Relaxed surfaces of Te3Au2Li4 (P-3m1)

Miller indices refer to the conventional cell with roughly a = 4.6 Å, c = 11.2 Å. A slab's termination, or an adsorbate's site, needn't be the most stable one. Unless it was free, the lattice is the bulk crystal's, which may come from another functional.

A (01-11) slab (6 Au, 12 Li and 9 Te atoms), relaxed in r2SCAN+D4 with the first 9 atoms held:
27
Lattice="4.6391 0 0 -2.3196 11.6547 0 0 0 23.8203" pbc="T T F"
Au 2.32 4.132 10.901
Li 0 7.994 10.91
Li 0 0.043 10.976
Te 2.32 1.385 11.91
Te 0 5.354 11.879
Te 2.32 9.07 11.941
Li 0 2.727 12.844
Li 2.32 6.43 12.911
Au 0 10.293 12.919
Li 2.32 6.524 7.266
Li 0 10.441 7.519
Te 0 7.765 7.948
Au 0 2.581 8.081
Te 2.32 3.992 8.07
Te 2.32 11.571 8.204
Li 2.32 1.349 9.133
Li 0 5.179 9.143
Au 2.32 8.393 9.328
Au 0 6.032 14.492
Li 2.32 1.421 14.687
Li 2.32 9.245 14.677
Te 0 2.854 15.616
Au 0 0.189 15.739
Te 0 10.433 15.75
Te 2.32 6.66 15.872
Li 2.32 3.983 16.301
Li 0 7.9 16.555

A (01-12) slab (8 Au, 16 Li and 12 Te atoms), relaxed in r2SCAN+D4 with the first 14 atoms held:
36
Lattice="4.6391 0 0 0 13.5741 0 0 0 27.2957" pbc="T T F"
Li 0 8.449 11.333
Li 2.32 1.549 11.416
Te 2.32 9.769 12.025
Au 2.32 4.737 12.398
Au 0 11.215 12.625
Te 0 6.183 12.998
Li 0 0.83 13.606
Li 2.32 7.503 13.69
Te 2.32 2.378 14.13
Li 2.32 10.827 14.571
Li 0 3.927 14.655
Te 0 12.148 15.263
Au 0 7.115 15.636
Au 2.32 0.02 15.863
Li 0 9.981 7.515
Te 2.32 11.526 7.509
Li 0 12.871 8.256
Li 2.32 6.34 8.355
Te 0 7.574 8.726
Au 2.32 9.443 9.255
Te 2.32 3.877 9.66
Au 0 2.581 10.075
Li 2.32 12.041 10.311
Li 0 5.354 10.41
Te 0 13.553 10.912
Te 2.32 8.543 16.258
Li 2.32 3.165 16.816
Li 0 9.927 17.013
Te 0 4.797 17.397
Li 2.32 6.165 17.649
Li 0 12.955 17.903
Au 0 2.187 18.136
Au 2.32 10.019 18.544
Te 2.32 0.907 18.575
Te 0 10.736 19.764
Li 2.32 12.236 20.077

A (01-14) slab (10 Au, 20 Li and 15 Te atoms), relaxed in r2SCAN+D4 with the first 18 atoms held:
45
Lattice="4.6391 0 0 0 19.4409 0 0 0 25.8407" pbc="T T F"
Au 2.32 4.968 11.632
Te 0 6.531 11.715
Li 2.32 11.435 11.652
Te 0 0 11.79
Li 2.32 1.635 11.768
Li 2.32 17.806 11.811
Li 2.32 8.006 11.928
Te 0 12.91 11.864
Au 2.32 14.473 11.948
Au 0 8.289 13.893
Li 0 14.756 13.913
Li 0 4.956 14.029
Te 2.32 9.852 13.976
Li 0 1.686 14.072
Te 2.32 3.321 14.051
Te 2.32 16.231 14.125
Li 0 11.327 14.189
Au 0 17.794 14.209
Te 0 6.427 7.014
Te 0 12.995 7.13
Li 2.32 4.927 7.202
Li 2.32 11.477 7.513
Li 2.32 14.456 7.453
Au 2.32 7.509 7.953
Te 2.32 3.245 9.347
Li 0 8.139 9.339
Au 0 11.416 9.364
Li 0 4.949 9.47
Te 2.32 16.191 9.547
Te 2.32 9.678 9.598
Li 0 14.464 9.572
Li 0 17.637 9.682
Au 0 2.187 10.159
Au 2.32 12.108 15.567
Au 2.32 1.14 15.673
Li 2.32 8.037 16.024
Li 2.32 5.09 16.189
Te 0 6.586 16.27
Li 2.32 17.842 16.357
Te 0 0.085 16.478
Li 2.32 14.669 16.481
Te 0 12.863 16.67
Au 0 15.31 17.792
Li 0 17.878 18.643
Te 2.32 16.383 18.773
